Relaxed point defects in TiSn2S4 (Pbam)

Each is one defect in a periodic cell, named by the atoms that it adds and removes. Nearby atoms may have rearranged, and its site needn't be the most stable one. Unless it was free, the lattice is the bulk crystal's, which may come from another functional.

One S vacancy (S31Sn16Ti8, charge +2), relaxed in r2SCAN+rVV10:
55
Lattice="8.9423 0 7.2579 -8.9423 0 7.2579 0 -10.6747 7.2579" pbc="T T T"
S -1.237 -0.696 1.802
S 0.97 -2.204 3.663
Ti -0.226 -0.14 3.983
Sn -1.682 -3.584 5.511
Sn 2.8 -1.864 5.454
S -1.649 -0.749 5.62
S -0.941 -8.547 7.299
S -3.538 -3.122 7.267
S 5.573 -3.136 7.255
S 1.03 -2.19 7.28
Sn -2.761 -9.027 9.053
Sn 1.79 -6.807 9.08
S -3.033 -6.112 9.062
S 6.028 -6.055 9.063
S -6.022 -4.586 9.082
S 3.065 -4.556 9.08
Sn -1.782 -3.656 9.058
Sn 7.392 -3.462 9.059
Sn -6.139 -1.989 9.09
Sn 2.786 -1.743 9.078
S -1.482 -0.732 9.062
S -0.975 -8.558 10.84
S 3.505 -7.574 10.857
S -5.564 -7.523 10.884
Ti 4.567 -5.373 10.89
Ti -4.489 -5.347 10.906
S -3.502 -3.137 10.874
S 5.604 -3.148 10.882
S 1.006 -2.197 10.859
S -1.648 -0.748 12.528
Sn 1.658 -7.165 12.631
S 2.979 -4.63 12.634
Sn -1.68 -3.588 12.648
S 1.443 -9.965 12.657
Sn -2.773 -8.753 12.7
Sn 6.169 -8.752 12.716
Sn -7.281 -7.164 12.75
S -2.929 -6.039 12.659
S -5.963 -4.631 12.748
Sn 2.809 -1.86 12.664
S 6.011 -6.037 12.76
Ti -0.21 -0.128 14.147
S -0.956 -8.41 14.499
S -5.467 -7.563 14.543
S 3.345 -7.508 14.515
Ti -4.397 -5.354 14.51
Ti 4.427 -5.325 14.493
S 1.013 -2.177 14.484
Ti 0.027 -10.639 14.621
S 1.514 -9.878 16.332
Sn -2.747 -8.793 16.317
Sn 1.583 -7.073 16.339
Ti 0.016 -10.647 18.03
S -0.987 -8.42 18.154
S 1.451 -9.96 19.973

One Ti vacancy (S32Sn16Ti7, charge -4), loosely relaxed in r2SCAN+rVV10:
55
Lattice="8.9423 0 7.2579 -8.9423 0 7.2579 0 -10.6747 7.2579" pbc="T T T"
S -1.667 -0.598 2.08
S 0.884 -2.318 3.661
Sn -1.873 -3.308 5.426
Sn 2.714 -1.956 5.438
S -1.541 -0.624 5.499
S -0.525 -7.962 7.259
Ti -4.46 -5.338 7.256
S 5.462 -3.068 7.256
S -3.621 -3.026 7.258
S 0.905 -2.301 7.257
Ti -0.009 -0.008 7.26
Sn -2.372 -8.684 8.889
Sn -6.567 -1.994 8.88
S -1.543 -0.623 9.016
Sn 1.728 -7.482 9.119
S 6.014 -5.951 9.077
S -2.907 -5.904 9.059
S -6.036 -4.764 9.05
S 2.93 -4.719 9.064
Sn -1.872 -3.31 9.091
Sn 7.226 -3.191 9.126
Sn 2.716 -1.96 9.075
S 1.687 -10.074 9.341
Ti 0.008 -10.671 10.84
S -5.253 -7.621 10.849
S -0.866 -8.353 10.917
S 3.687 -7.62 10.924
Ti -4.482 -5.323 10.861
Ti 4.46 -5.324 10.909
S -3.706 -3.036 10.855
S 5.235 -3.035 10.919
S 0.885 -2.315 10.855
S -1.667 -0.598 12.434
Sn -1.713 -3.189 12.648
Sn -2.716 -8.718 12.68
Sn -7.213 -7.48 12.653
Sn 1.87 -7.363 12.7
S -2.928 -5.952 12.695
S 6.035 -5.905 12.712
S 2.908 -4.764 12.722
S -6.013 -4.72 12.708
S 1.539 -10.049 12.767
Sn 6.572 -8.682 12.883
Sn 2.376 -1.991 12.892
S -0.933 -8.383 14.517
S -5.435 -7.612 14.515
S 3.64 -7.648 14.515
Ti -4.455 -5.342 14.513
S 0.514 -2.723 14.514
S 1.54 -10.049 16.264
Sn 1.872 -7.364 16.331
Sn -2.718 -8.717 16.352
S -0.866 -8.351 18.112
Ti 0.007 -10.668 18.191
S 1.686 -10.073 19.689

One interstitial S atom (S33Sn16Ti8, charge -2), loosely relaxed in r2SCAN+rVV10:
57
Lattice="8.9423 0 7.2579 -8.9423 0 7.2579 0 -10.6747 7.2579" pbc="T T T"
S -1.416 -0.563 1.843
S 1.155 -2.166 3.578
S -1.47 -0.616 5.039
Sn -1.671 -3.351 5.275
Sn 2.613 -1.966 5.612
Ti -4.277 -5.507 7.216
S -0.999 -8.425 7.266
S -3.253 -3.253 7.257
S 5.503 -3.009 7.256
S 0.502 -2.283 7.262
S -3.407 -0.086 7.261
Ti -0.69 -0.037 7.269
S 1.723 -10.061 8.934
Sn -6.07 -2.099 8.942
Sn 2.606 -1.955 8.915
Sn 1.643 -7.428 8.984
S -5.966 -4.755 8.986
S 2.887 -4.698 8.967
S -2.916 -5.953 9.206
S 6.017 -5.847 9.159
Sn -1.664 -3.359 9.236
Sn 7.142 -3.274 9.18
Sn -2.564 -8.618 9.302
S -1.476 -0.63 9.483
Ti 0.292 -10.465 10.833
S -0.45 -8.199 10.807
Ti 4.351 -5.221 10.752
S -5.559 -7.524 10.909
S 3.386 -7.519 10.857
Ti -4.584 -5.222 10.935
S -3.767 -2.952 10.868
S 5.176 -2.954 10.895
S 1.155 -2.165 10.95
Sn 6.377 -8.62 12.493
S 6.049 -5.955 12.577
S -2.905 -5.849 12.615
Sn -1.806 -3.276 12.59
S -1.416 -0.558 12.67
S -7.218 -10.061 12.834
Sn -3.08 -8.953 12.774
Sn -7.297 -7.432 12.791
Sn 1.754 -7.393 12.823
S 2.994 -4.757 12.804
S -6.033 -4.707 12.813
Sn 2.873 -2.096 12.844
S 1.433 -10.049 12.851
S -1.185 -8.387 14.521
S 3.81 -7.732 14.511
S -5.023 -7.628 14.509
Ti -4.313 -5.358 14.469
S 0.808 -2.33 14.52
Ti 0.002 -0.075 14.524
S 1.402 -10.054 16.171
Sn 1.75 -7.406 16.205
Sn -3.077 -8.961 16.272
Ti 0.277 -10.466 18.22
S -0.455 -8.2 18.234

One interstitial Ti atom (S32Sn16Ti9, charge +4), loosely relaxed in r2SCAN+rVV10:
57
Lattice="8.9423 0 7.2579 -8.9423 0 7.2579 0 -10.6747 7.2579" pbc="T T T"
S -1.39 -0.671 1.812
S 0.977 -2.26 3.626
Ti -0.079 -0.094 3.848
Sn -1.712 -3.508 5.464
Sn 2.776 -1.961 5.456
S -1.547 -0.695 5.5
S -3.526 -3.103 7.246
S -0.926 -8.461 7.265
Ti -4.44 -5.35 7.251
Ti 4.544 -5.18 7.277
S 5.464 -3.04 7.273
S 0.942 -2.296 7.252
Ti 0.079 -0.074 7.33
S 1.525 -9.912 9.062
Ti 3.525 -8.962 9.073
Sn -2.756 -8.903 9.074
Sn 1.058 -6.992 9.067
S -2.939 -6.051 9.073
S 6.038 -5.978 9.074
S -5.986 -4.666 9.067
S 2.948 -4.705 9.068
Sn -1.766 -3.484 9.069
Sn 7.332 -3.388 9.074
Sn -6.166 -2.021 9.067
Sn 2.741 -1.949 9.065
S -1.506 -0.67 9.068
S 3.428 -7.563 10.812
Ti 0.084 -0.07 10.818
S -0.907 -8.458 10.87
S -5.436 -7.586 10.915
Ti -4.449 -5.343 10.89
Ti 4.537 -5.17 10.868
S -3.533 -3.1 10.891
S 5.457 -3.031 10.87
S 0.948 -2.292 10.885
Sn -7.306 -7.282 12.632
S -1.547 -0.696 12.633
S 1.535 -10.012 12.715
Sn -2.731 -8.701 12.698
Sn 6.205 -8.704 12.689
S -2.925 -5.999 12.736
S 6.017 -6 12.656
S -5.977 -4.721 12.741
S 2.964 -4.721 12.663
Sn -1.714 -3.51 12.671
Sn 2.773 -1.961 12.688
Sn 1.635 -7.286 12.775
Ti -0.091 -0.095 14.3
S -0.869 -8.413 14.485
S 3.52 -7.591 14.483
S 0.968 -2.261 14.514
S -5.496 -7.575 14.581
S 1.577 -10.01 16.325
Sn -2.473 -8.653 16.329
Sn 1.758 -7.206 16.324
S -0.863 -8.41 18.168
S 1.529 -10.011 19.938

One interstitial Sn atom (S32Sn17Ti8, charge +4), loosely relaxed in r2SCAN+rVV10:
57
Lattice="8.9423 0 7.2579 -8.9423 0 7.2579 0 -10.6747 7.2579" pbc="T T T"
S -1.548 -0.693 1.768
Ti -0.001 -0.096 3.509
S 0.867 -2.406 3.559
Sn -1.787 -3.441 5.404
Sn 2.62 -2.11 5.391
S -1.558 -0.683 5.405
Ti -0.007 -0.065 7.136
S -0.858 -8.447 7.219
S -3.658 -3.122 7.186
S 5.281 -3.092 7.2
S 0.879 -2.339 7.253
Ti -4.306 -5.492 7.419
S -6.027 -4.844 8.944
Sn 2.811 -1.922 8.934
S 1.595 -10.229 9.018
Sn -2.609 -8.845 9.038
Sn 1.972 -7.629 9.001
S 6.015 -5.973 8.964
S 2.87 -4.779 9.028
Sn 7.142 -3.432 8.988
Sn -6.32 -2.123 8.995
S -1.58 -0.612 9.045
S -2.856 -5.983 9.119
Sn -1.986 -3.278 9.071
Sn 0.769 -4.847 10.711
S -0.794 -8.487 10.824
S 3.782 -7.764 10.826
S -5.388 -7.681 10.833
Ti 4.495 -5.379 10.831
S 5.356 -3.107 10.829
S -3.841 -3.015 10.836
S 1.021 -2.227 10.805
Ti -4.598 -5.389 10.894
S 2.772 -4.806 12.463
Sn -2.602 -8.793 12.623
S -2.923 -5.968 12.58
Sn -1.971 -3.3 12.59
S -1.59 -0.622 12.637
S 1.602 -10.222 12.667
Sn 6.293 -8.666 12.662
Sn 1.989 -7.577 12.676
Sn -7.147 -7.432 12.686
S 5.988 -5.965 12.67
S -6.079 -4.84 12.679
Sn 2.795 -1.983 12.706
S -0.846 -8.435 14.425
S -5.208 -7.761 14.413
Ti -4.396 -5.448 14.385
S 0.871 -2.356 14.393
Ti -0.015 -0.076 14.36
S 3.771 -7.765 14.511
Sn -2.643 -8.701 16.243
Sn 1.813 -7.405 16.224
S 1.548 -10.108 16.291
Ti -0.029 -10.602 18.021
S -0.848 -8.363 18.073
S 1.552 -10.133 19.906

One interstitial Sn atom (S32Sn17Ti8, charge +2), relaxed in r2SCAN+rVV10:
57
Lattice="8.9423 0 7.2579 -8.9423 0 7.2579 0 -10.6747 7.2579" pbc="T T T"
S -1.493 -0.671 1.851
S 1.058 -2.176 3.638
Sn -1.546 -3.527 5.308
Sn 2.844 -1.785 5.462
S -1.511 -0.776 5.462
Sn -3.603 -0.675 7.242
S -1.036 -8.433 7.26
S -3.228 -3.251 7.257
S 5.51 -3.081 7.257
S 1.035 -2.233 7.257
Ti 0.008 -0.052 7.26
S 1.533 -9.936 9.007
Sn 1.734 -7.133 9.022
S -5.987 -4.644 9.011
Sn -6.241 -1.979 9.002
S -1.522 -0.771 9.029
Sn -2.754 -8.776 9.131
S -2.959 -6.031 9.1
S 6.017 -5.965 9.105
S 2.973 -4.604 9.058
Sn 7.238 -3.421 9.106
Sn 2.844 -1.787 9.05
Sn -1.54 -3.519 9.204
Ti 0.124 -10.565 10.767
S -3.51 -3.075 10.84
S -0.871 -8.369 10.874
S -5.522 -7.515 10.885
S 3.422 -7.517 10.89
Ti -4.522 -5.273 10.85
Ti 4.418 -5.269 10.904
S 5.432 -3.075 10.929
S 1.058 -2.17 10.877
Sn 6.193 -8.774 12.642
Sn -2.744 -8.58 12.639
S 1.491 -9.961 12.705
Sn 1.662 -7.256 12.727
S -2.921 -5.967 12.669
S 5.977 -6.029 12.676
S -5.965 -4.601 12.714
Sn -1.705 -3.417 12.664
S -1.493 -0.668 12.659
S -7.404 -9.932 12.763
Sn -7.206 -7.12 12.759
S 2.955 -4.651 12.762
Sn 2.701 -1.994 12.772
Ti 8.851 -10.659 14.528
S -1.014 -8.463 14.519
S 3.545 -7.641 14.512
S -5.352 -7.546 14.517
Ti 4.502 -5.506 14.516
Ti -4.444 -5.322 14.509
S 0.858 -2.273 14.516
S 1.484 -9.962 16.319
Sn 1.663 -7.256 16.299
Sn -2.744 -8.584 16.399
S -0.863 -8.363 18.158
Ti 0.125 -10.561 18.289

S in place of one Ti atom (S33Sn16Ti7, charge +2), relaxed in r2SCAN+rVV10:
56
Lattice="8.9423 0 7.2579 -8.9423 0 7.2579 0 -10.6747 7.2579" pbc="T T T"
S -1.477 -0.595 1.773
S 0.883 -2.297 3.646
Sn -1.869 -3.348 5.429
S -1.596 -0.592 5.42
Sn 2.627 -2.029 5.465
S -0.9 -8.398 7.259
S 5.37 -3.071 7.259
S -3.641 -3.026 7.259
S 0.804 -2.298 7.259
S 8.88 -0.056 7.262
Ti -0.064 -0.013 7.261
Sn 1.807 -7.339 9.029
S 2.905 -4.753 9.042
S -6.049 -4.734 9.045
S 1.515 -10.088 9.109
Sn -2.67 -8.686 9.087
S -2.934 -5.934 9.073
S 6.01 -5.941 9.103
Sn -1.867 -3.35 9.088
Sn 7.141 -3.39 9.093
Sn -6.293 -1.958 9.089
Sn 2.628 -2.029 9.052
S -1.594 -0.593 9.098
Ti 0.047 -10.657 10.943
S -0.852 -8.378 10.894
S -5.372 -7.629 10.9
S 3.569 -7.628 10.874
Ti -4.53 -5.312 10.89
Ti 4.412 -5.311 10.881
S -3.671 -3.015 10.914
S 5.271 -3.014 10.859
S 0.885 -2.298 10.872
S 1.559 -10.079 12.74
Sn -2.662 -8.65 12.683
Sn 6.273 -8.689 12.687
Sn -7.134 -7.338 12.745
Sn 1.824 -7.317 12.728
S -2.932 -5.941 12.669
S 6.008 -5.934 12.697
S -6.036 -4.753 12.73
S 2.893 -4.733 12.726
Sn -1.802 -3.388 12.682
Sn 2.65 -1.955 12.688
S -1.477 -0.596 12.742
S -0.914 -8.384 14.517
S -5.256 -7.683 14.517
S 3.667 -7.661 14.516
Ti -4.439 -5.377 14.516
Ti 4.482 -5.36 14.513
S 0.832 -2.289 14.517
S 1.561 -10.08 16.291
Sn -2.66 -8.653 16.35
Sn 1.825 -7.32 16.305
Ti 0.05 -10.657 18.094
S -0.85 -8.38 18.138
S 1.518 -10.086 19.923

S in place of one Sn atom (S33Sn15Ti8, charge +2), loosely relaxed in r2SCAN+rVV10:
56
Lattice="8.9423 0 7.2579 -8.9423 0 7.2579 0 -10.6747 7.2579" pbc="T T T"
S -1.51 -0.556 1.8
S 0.887 -2.185 3.624
Sn -2.001 -3.392 5.342
Sn 2.607 -1.923 5.484
S -1.733 -0.504 5.514
S 5.473 -3.089 7.224
S -3.702 -3.019 7.221
S 0.722 -2.288 7.199
S -0.845 -8.342 7.272
S 2.838 -4.9 8.887
Sn -2.714 -8.7 9.026
S -2.933 -5.926 8.979
Sn -1.849 -3.352 9.009
Sn 2.628 -2.251 8.981
S -6.062 -4.757 9.107
Sn 7.156 -3.233 9.131
Sn -6.154 -2.121 9.129
S 6.064 -5.858 9.185
S -1.559 -0.555 9.152
S 1.526 -9.902 9.26
S 1.816 -7.848 9.403
S 3.411 -7.669 10.74
Ti 4.298 -5.221 10.716
S 5.095 -2.95 10.783
S -1.012 -8.389 10.895
S -5.243 -7.669 10.93
Ti -4.446 -5.324 10.854
S -3.595 -3.041 10.875
S 0.923 -2.292 10.866
Ti -0.123 -10.641 11.024
Sn 1.676 -7.25 12.644
S -2.786 -5.885 12.595
S 5.888 -5.938 12.596
Sn -1.704 -3.347 12.65
Sn 6.374 -8.647 12.682
S -5.927 -4.766 12.734
S 2.85 -4.721 12.663
Sn 2.681 -1.984 12.705
S -1.502 -0.596 12.692
S 1.476 -10.02 12.754
Sn -2.74 -8.535 12.769
Sn -6.874 -7.348 12.964
S -4.777 -7.785 14.449
Ti -0.069 -10.67 14.522
S -0.909 -8.333 14.53
S 3.538 -7.608 14.456
Ti -4.288 -5.436 14.47
Ti 4.417 -5.363 14.457
S 0.938 -2.189 14.593
S 1.605 -10.12 16.278
Sn -2.572 -8.572 16.44
Sn 1.826 -7.423 16.399
Ti 0.102 -10.628 18.069
S -0.677 -8.331 18.189
S 1.627 -10.083 19.99
Ti -0.032 -10.624 21.632

Ti in place of one S atom (S31Sn16Ti9, charge +2), relaxed in r2SCAN+rVV10:
56
Lattice="8.9423 0 7.2579 -8.9423 0 7.2579 0 -10.6747 7.2579" pbc="T T T"
S -1.371 -0.802 1.795
S 1.035 -2.194 3.703
Sn -1.693 -4.115 5.353
S -1.318 -0.724 5.488
Sn 2.597 -1.706 5.689
Ti -8.866 -0.003 7.238
S -1.01 -8.501 7.258
S -3.26 -3.06 7.253
S 5.566 -3.129 7.256
Ti -0.971 -2.129 7.266
Sn 2.578 -1.677 8.804
S 2.958 -4.568 9.022
Sn 7.382 -3.528 9.019
S -1.343 -0.705 9.031
S 1.56 -9.897 9.091
Sn -2.743 -9.144 9.054
Sn 1.739 -7.128 9.06
S -3.043 -6.184 9.064
S 5.976 -6.053 9.07
S -5.925 -4.546 9.079
Sn -1.713 -4.116 9.168
Sn -6.078 -1.727 9.174
Ti 0.119 -10.632 10.828
Ti 4.4 -5.283 10.792
S 1.021 -2.2 10.79
S -1.059 -8.501 10.88
S -5.456 -7.508 10.888
S 3.497 -7.511 10.88
S -3.29 -3.167 10.859
S 5.674 -3.172 10.914
Ti -4.552 -5.284 11.015
Sn 2.862 -1.749 12.571
S 1.62 -9.844 12.701
Sn 6.192 -9.115 12.723
Sn -2.854 -8.752 12.702
Sn -7.22 -7.158 12.706
Sn 1.702 -7.106 12.658
S 5.904 -6.18 12.691
S -2.968 -6.052 12.686
S -5.997 -4.57 12.743
S 3.016 -4.549 12.673
Sn -1.566 -3.514 12.743
S -1.381 -0.795 12.717
Ti 0.033 -10.334 14.513
S -1.064 -8.266 14.512
S -5.443 -7.546 14.509
S 3.451 -7.472 14.516
Ti -4.429 -5.321 14.533
Ti 4.404 -5.313 14.524
S 1.206 -2.161 14.505
S 1.619 -9.834 16.324
Sn -2.853 -8.758 16.32
Sn 1.702 -7.056 16.364
S -1.069 -8.498 18.144
Ti 0.108 -10.637 18.166
S 1.557 -9.9 19.925

Ti in place of one S atom (S31Sn16Ti9, charge +4), relaxed in r2SCAN+rVV10:
56
Lattice="8.9423 0 7.2579 -8.9423 0 7.2579 0 -10.6747 7.2579" pbc="T T T"
S -1.155 -0.686 1.698
S 1.04 -2.173 3.63
Ti -0.251 -0.213 3.993
Sn -1.754 -3.747 5.488
Sn 2.726 -1.775 5.545
S -1.694 -0.873 5.583
S -0.925 -8.444 7.258
Ti 4.533 -5.229 7.296
S -3.486 -3.18 7.34
S 5.573 -3.161 7.273
S 0.958 -2.25 7.322
Ti -0.101 -0.081 7.452
S -6.839 -0.79 7.729
Sn -2.803 -9.139 8.956
S -2.99 -6.178 9.032
Sn 2.767 -1.569 9.011
S 5.844 -6.146 9.122
S 2.941 -4.546 9.077
Sn -1.568 -3.599 9.059
Sn 7.384 -3.309 9.136
S -1.603 -0.866 9.113
Sn 1.427 -6.648 9.198
S -5.969 -4.578 9.16
Sn -5.518 -2.061 9.627
Ti -4.408 -5.44 10.783
Ti -0.086 -0.056 10.831
S -1.208 -8.647 10.912
S -5.548 -7.529 10.935
S 3.181 -7.513 10.885
Ti 4.353 -5.436 10.851
S 5.448 -3.152 10.907
S -3.184 -3.342 11.019
S 1.25 -2.102 11.005
Sn 3.402 -2.029 12.489
Sn -7.419 -6.693 12.567
S 1.336 -9.96 12.691
S 5.851 -6.147 12.699
S -5.888 -4.54 12.731
S -1.43 -0.866 12.68
Sn 6.15 -9.081 12.759
Sn -2.883 -8.938 12.785
Sn 1.394 -7.297 12.754
S -3.06 -6.22 12.814
S 2.927 -4.493 12.798
Sn -1.533 -3.959 12.864
Ti -5.848 -9.798 13.779
S 3.264 -7.491 14.502
Ti 4.478 -5.412 14.508
S -1.153 -8.531 14.561
S -5.915 -7.552 14.551
S 1.42 -9.88 16.234
Sn -2.97 -8.873 16.328
Sn 1.581 -7.153 16.386
S -1.206 -8.532 18.105
S 1.402 -9.635 19.583
Ti 0.068 -10.524 21.397

Ti in place of one S atom (S31Sn16Ti9, charge +3, atomic moments summing to 0.8 μB), loosely relaxed in r2SCAN+rVV10:
56
Lattice="8.9423 0 7.2579 -8.9423 0 7.2579 0 -10.6747 7.2579" pbc="T T T"
S -1.397 -0.74 1.762
Ti 0.042 -0.123 3.543
S 0.962 -2.313 3.767
Sn -1.846 -3.715 5.707
Sn 2.754 -1.963 5.694
S -1.096 -0.79 5.787
S -3.927 -2.924 7.12
S -0.741 -8.423 7.282
Ti 4.478 -5.273 7.271
S 5.54 -3.091 7.272
Ti -0.307 -2.154 7.823
Sn 2.803 -1.838 8.901
S -1.559 -0.387 8.861
Sn -2.655 -8.966 9.004
S -3.06 -5.936 9.004
Sn 7.473 -3.415 9.026
S 1.593 -10.029 9.146
S -6.1 -4.664 9.143
S 3.066 -4.654 9.101
Sn -2.331 -3.547 9.053
Sn 1.9 -7.255 9.248
Sn -6.165 -1.869 9.193
S 0.598 -2.377 10.106
Ti 4.671 -5.461 10.826
S -1.055 -8.592 10.933
S 3.947 -7.724 10.861
S -5.327 -7.616 10.923
S 5.762 -3.177 10.943
Ti -4.57 -5.397 10.979
S -3.645 -3.005 11.021
S 2.907 -4.77 12.458
Sn 2.944 -2.149 12.501
S 1.735 -9.968 12.634
Sn 1.461 -7.373 12.617
Sn -7.244 -7.353 12.71
S -2.937 -5.988 12.652
Sn -1.659 -3.43 12.674
S -1.39 -0.719 12.664
Sn 6.283 -8.912 12.848
S 5.977 -6.017 12.841
S -6.066 -4.68 12.772
Sn -2.688 -8.623 12.915
Ti -8.715 -10.646 14.355
S -0.545 -7.934 14.388
S 1.194 -2.21 14.413
Ti 0.236 -10.099 14.45
S -5.448 -7.562 14.534
S 3.255 -7.465 14.481
Ti 4.156 -5.272 14.501
S -2.811 -5.961 16.202
S 1.628 -9.949 16.384
Sn -3.136 -8.525 16.353
Sn 1.669 -7.172 16.474
Ti -0.106 -10.647 17.95
S -1.15 -8.491 18.079
S 1.587 -10.043 19.8

Ti in place of one S atom (S31Sn16Ti9, charge +5, atomic moments summing to 0.9 μB), loosely relaxed in r2SCAN+rVV10:
56
Lattice="8.9423 0 7.2579 -8.9423 0 7.2579 0 -10.6747 7.2579" pbc="T T T"
S -1.149 -0.738 1.737
S 1.126 -2.11 3.626
Ti -0.204 -0.198 4.003
Sn -1.719 -3.834 5.477
Sn 2.795 -1.628 5.533
S -1.637 -0.886 5.594
S -1.035 -8.494 7.259
Ti -4.478 -5.39 7.346
Ti 4.55 -5.237 7.312
S -3.44 -3.199 7.33
S 5.62 -3.184 7.269
S 1.043 -2.206 7.304
Ti -0.06 -0.075 7.411
S -6.924 -0.975 7.543
Sn -2.873 -9.112 8.998
S 2.979 -4.533 9.049
S -3.045 -6.208 9.064
S 5.872 -6.163 9.098
S -5.97 -4.528 9.139
Sn -1.605 -3.809 9.058
Sn 7.403 -3.434 9.126
Sn 2.769 -1.485 9.053
S -1.541 -0.876 9.092
Sn 1.487 -6.658 9.158
Sn -5.519 -1.989 9.519
Ti -0.116 -0.058 10.766
S -1.174 -8.646 10.893
S -5.605 -7.506 10.919
S 3.198 -7.495 10.892
Ti 4.383 -5.416 10.864
S 5.524 -3.178 10.896
Ti -4.484 -5.394 10.963
S -3.183 -3.322 10.993
S 1.199 -2.086 11.002
Sn 3.327 -2.016 12.476
Sn -7.438 -6.803 12.627
S 1.354 -9.905 12.734
Sn 6.031 -8.932 12.725
Sn 1.399 -7.173 12.741
S 5.841 -6.159 12.703
S -5.892 -4.534 12.735
S 2.949 -4.486 12.749
S -1.51 -0.84 12.676
Sn -2.841 -8.984 12.76
S -3.042 -6.238 12.783
Sn -1.535 -4.001 12.817
Ti -5.708 -9.871 13.784
S -1.121 -8.515 14.541
S -5.813 -7.603 14.546
S 3.205 -7.449 14.53
S 1.385 -9.844 16.311
Sn -2.942 -8.882 16.295
Sn 1.533 -7.009 16.407
S -1.214 -8.54 18.107
S 1.331 -9.613 19.736
Ti -0.129 -10.614 21.466

Sn in place of one Ti atom (S32Sn17Ti7, charge -2), loosely relaxed in r2SCAN+rVV10:
56
Lattice="8.9423 0 7.2579 -8.9423 0 7.2579 0 -10.6747 7.2579" pbc="T T T"
S -1.528 -0.707 1.991
S 1.022 -2.25 3.671
Sn -1.722 -3.423 5.44
Sn 2.805 -1.865 5.461
S -1.547 -0.734 5.495
S -1.054 -8.252 7.254
S -3.504 -3.106 7.255
S 5.528 -3.114 7.256
S 1.011 -2.244 7.256
Ti -0.006 -0.01 7.251
S -1.547 -0.733 9.011
Sn -2.779 -8.745 9.094
Sn 1.672 -7.288 9.091
S 5.971 -6.053 9.068
S -2.962 -6.015 9.075
S -5.983 -4.659 9.061
S 2.976 -4.627 9.051
Sn -1.723 -3.419 9.071
Sn 7.284 -3.379 9.109
Sn -6.171 -1.926 9.073
Sn 2.802 -1.859 9.053
S 1.531 -9.969 9.241
S 1.021 -2.248 10.842
S -0.997 -8.419 10.928
S -5.461 -7.559 10.885
S 3.483 -7.561 10.886
Ti -4.484 -5.327 10.901
Ti 4.464 -5.329 10.869
S -3.512 -3.101 10.884
S 5.435 -3.103 10.883
Ti 0.008 -10.671 11.005
S -1.528 -0.706 12.516
Sn -2.804 -8.822 12.699
Sn 6.166 -8.758 12.674
Sn -7.278 -7.3 12.68
Sn 1.72 -7.262 12.717
S -2.971 -6.051 12.696
S 5.983 -6.017 12.692
S 2.96 -4.659 12.704
S -5.968 -4.626 12.717
Sn -1.663 -3.382 12.659
Sn 2.776 -1.929 12.697
S 1.548 -9.945 12.762
S -1.037 -8.447 14.513
S -5.493 -7.576 14.513
S 3.529 -7.581 14.512
Ti -4.454 -5.35 14.512
Ti 4.48 -5.345 14.51
S 1.024 -2.442 14.512
Sn -0.002 -0.005 14.512
S 1.548 -9.945 16.259
Sn -2.805 -8.817 16.328
Sn 1.723 -7.257 16.31
Ti 0.007 -10.67 18.015
S -0.997 -8.419 18.097
S 1.531 -9.969 19.783
